Relaxed structures: In(101) on LiYF4(101) (scheelite structure)

The metal film is strained to fit the substrate, and the learned potential PET-MAD placed it. DFT then relaxed the substrate's upper half and the film's two nearest planes, with the rest of the film rigid.

The substrate's slab alone (48 F, 12 Li and 12 Y atoms), relaxed in r2SCAN+rVV10:
72
Lattice="-4.4225 4.712 0 -10.5419 -9.4239 0 0 0 30.6825" pbc="T T F"
F -9.444 -6.007 5.5
F -7.404 -1.295 5.5
F -5.364 3.417 5.5
Li -14.402 -5.251 6.134
Li -7.94 -5.251 6.134
Li -5.9 -0.539 6.134
F -11.402 -4.391 6.428
F -4.94 -4.391 6.428
F -2.9 0.321 6.428
F -13.123 -6.447 6.702
F -11.084 -1.735 6.702
F -4.621 -1.735 6.702
F -9.607 -8.333 6.956
Y -10.877 -6.42 7.017
F -7.567 -3.621 6.956
Y -8.837 -1.708 7.017
Y -2.375 -1.708 7.017
F -5.528 1.091 6.956
F -8.958 -6.013 8.118
Y -12.082 -3.192 8.127
Y -5.619 -3.192 8.127
F -6.918 -1.301 8.118
Y -3.58 1.52 8.127
F -4.878 3.411 8.118
F -11.851 -7.932 8.408
F -9.811 -3.22 8.408
F -7.771 1.492 8.408
F -11.546 -5.257 8.845
F -9.506 -0.545 8.845
F -3.044 -0.545 8.845
Li -8.845 -4.564 9.305
Li -6.805 0.148 9.305
Li -0.343 0.148 9.305
F -13.686 -3.703 9.685
F -7.224 -3.703 9.685
F -5.184 1.009 9.685
F -11.652 -2.156 10.1
F -5.191 -2.156 10.098
F -3.15 2.55 10.104
Li -12.045 -6.061 10.459
Li -10.005 -1.353 10.455
Li -3.548 -1.348 10.459
F -9.36 -5.34 10.924
F -7.321 -0.63 10.922
F -0.868 -0.62 10.925
F -11.101 -7.378 11.38
F -9.065 -2.674 11.373
F -7.026 2.043 11.372
F -11.933 -4.563 11.604
F -5.476 -4.569 11.601
F -3.457 0.132 11.642
Y -8.82 -7.405 11.657
Y -6.786 -2.698 11.655
Y -4.751 2.025 11.655
Y -10.046 -4.189 12.747
Y -8.012 0.521 12.742
F -11.305 -2.275 12.848
F -4.846 -2.272 12.831
Y -1.542 0.534 12.755
F -2.808 2.446 12.838
F -14.253 -4.156 13.07
F -7.793 -4.159 13.068
F -5.76 0.565 13.068
F -9.497 -6.206 13.36
F -7.474 -1.496 13.352
F -5.427 3.225 13.356
Li -4.504 -0.646 13.651
Li -13.06 -5.381 13.755
Li -6.593 -5.381 13.751
F -11.502 -4.633 14.255
F -9.47 0.106 14.251
F -2.991 0.108 14.269

The strained film alone (40 In atoms), relaxed in r2SCAN+rVV10:
40
Lattice="-4.4225 4.712 0 -10.5419 -9.4239 0 0 0 30.6825" pbc="T T F"
In -6.796 -1.179 16.743
In -5.991 2.063 16.744
In -8.482 -7.549 16.787
In -10.71 -5.207 16.79
In -7.672 -4.358 16.793
In -4.604 -3.55 16.779
In -9.857 -1.998 16.761
In -3.772 -0.288 16.834
In -0.733 0.578 16.849
In -2.964 2.919 16.874
In -11.812 -7.098 19.546
In -8.949 -5.966 19.51
In -5.91 -5.113 19.511
In -14.015 -4.726 19.533
In -11.15 -3.614 19.511
In -8.114 -2.742 19.502
In -5.073 -1.882 19.523
In -2.047 -0.998 19.528
In -7.274 0.482 19.495
In -4.274 1.366 19.535
In -10.132 -7.672 22.176
In -12.343 -5.316 22.176
In -9.35 -4.373 22.176
In -6.357 -3.431 22.176
In -3.364 -2.489 22.176
In -11.561 -2.017 22.176
In -8.569 -1.075 22.176
In -5.576 -0.133 22.176
In -2.583 0.81 22.176
In -4.794 3.166 22.176
In -10.562 -5.97 24.875
In -7.569 -5.028 24.875
In -4.576 -4.085 24.875
In -12.773 -3.614 24.875
In -9.78 -2.672 24.875
In -6.787 -1.729 24.875
In -3.795 -0.787 24.875
In -0.802 0.155 24.875
In -6.006 1.569 24.875
In -3.013 2.511 24.875

The substrate's slab alone (48 F, 12 Li and 12 Y atoms), relaxed in r2SCAN+rVV10:
72
Lattice="-4.4225 4.712 0 -10.5419 -9.4239 0 0 0 30.6825" pbc="T T F"
F -9.444 -6.007 5.5
F -7.404 -1.295 5.5
F -5.364 3.417 5.5
Li -14.402 -5.251 6.134
Li -7.94 -5.251 6.134
Li -5.9 -0.539 6.134
F -11.402 -4.391 6.428
F -4.94 -4.391 6.428
F -2.9 0.321 6.428
F -13.123 -6.447 6.702
F -11.084 -1.735 6.702
F -4.621 -1.735 6.702
F -9.607 -8.333 6.956
Y -10.877 -6.42 7.017
F -7.567 -3.621 6.956
Y -8.837 -1.708 7.017
Y -2.375 -1.708 7.017
F -5.528 1.091 6.956
F -8.958 -6.013 8.118
Y -12.082 -3.192 8.127
Y -5.619 -3.192 8.127
F -6.918 -1.301 8.118
Y -3.58 1.52 8.127
F -4.878 3.411 8.118
F -11.851 -7.932 8.408
F -9.811 -3.22 8.408
F -7.771 1.492 8.408
F -11.546 -5.257 8.845
F -9.506 -0.545 8.845
F -3.044 -0.545 8.845
Li -8.845 -4.564 9.305
Li -6.805 0.148 9.305
Li -0.343 0.148 9.305
F -13.686 -3.703 9.685
F -7.224 -3.703 9.685
F -5.184 1.009 9.685
F -11.662 -2.143 10.095
F -5.2 -2.143 10.095
F -3.16 2.569 10.095
Li -12.063 -6.035 10.461
Li -10.023 -1.323 10.461
Li -3.561 -1.323 10.461
F -9.377 -5.307 10.921
F -7.337 -0.596 10.921
F -0.875 -0.596 10.921
F -11.112 -7.353 11.363
F -9.072 -2.641 11.363
F -7.032 2.071 11.363
Y -8.839 -7.372 11.648
F -11.969 -4.558 11.645
F -5.506 -4.558 11.645
Y -6.799 -2.66 11.648
F -3.466 0.154 11.645
Y -4.759 2.052 11.648
Y -10.051 -4.15 12.751
F -11.315 -2.234 12.818
F -4.853 -2.234 12.818
Y -8.011 0.562 12.751
Y -1.549 0.562 12.751
F -2.813 2.478 12.818
F -14.265 -4.118 13.068
F -7.803 -4.118 13.068
F -5.763 0.594 13.068
F -9.525 -6.174 13.344
F -7.485 -1.462 13.344
F -5.445 3.25 13.344
Li -12.988 -5.315 13.632
Li -6.526 -5.315 13.632
Li -4.486 -0.603 13.632
F -11.487 -4.559 14.266
F -9.447 0.153 14.266
F -2.985 0.153 14.266

The strained film alone (40 In atoms), relaxed in r2SCAN+rVV10:
40
Lattice="-4.4225 4.712 0 -10.5419 -9.4239 0 0 0 30.6825" pbc="T T F"
In -10.613 -5.369 16.357
In -7.621 -4.427 16.357
In -4.628 -3.485 16.357
In -12.825 -3.013 16.357
In -9.832 -2.071 16.357
In -6.839 -1.129 16.357
In -3.846 -0.186 16.357
In -0.853 0.756 16.357
In -6.057 2.17 16.357
In -3.065 3.112 16.357
In -11.813 -6.982 19.089
In -8.82 -6.04 19.089
In -5.827 -5.098 19.089
In -14.024 -4.626 19.089
In -11.031 -3.684 19.089
In -8.038 -2.742 19.089
In -5.045 -1.799 19.089
In -2.052 -0.857 19.089
In -7.256 0.557 19.089
In -4.264 1.499 19.089
In -10.078 -7.63 21.742
In -12.29 -5.274 21.742
In -9.297 -4.331 21.742
In -6.304 -3.389 21.742
In -3.311 -2.446 21.742
In -11.508 -1.975 21.742
In -8.515 -1.033 21.742
In -5.522 -0.09 21.742
In -2.529 0.852 21.742
In -4.741 3.208 21.742
In -10.508 -5.928 24.442
In -7.516 -4.986 24.442
In -4.523 -4.043 24.442
In -12.72 -3.572 24.442
In -9.727 -2.63 24.442
In -6.734 -1.687 24.442
In -3.741 -0.745 24.442
In -0.748 0.198 24.442
In -5.952 1.611 24.442
In -2.96 2.554 24.442
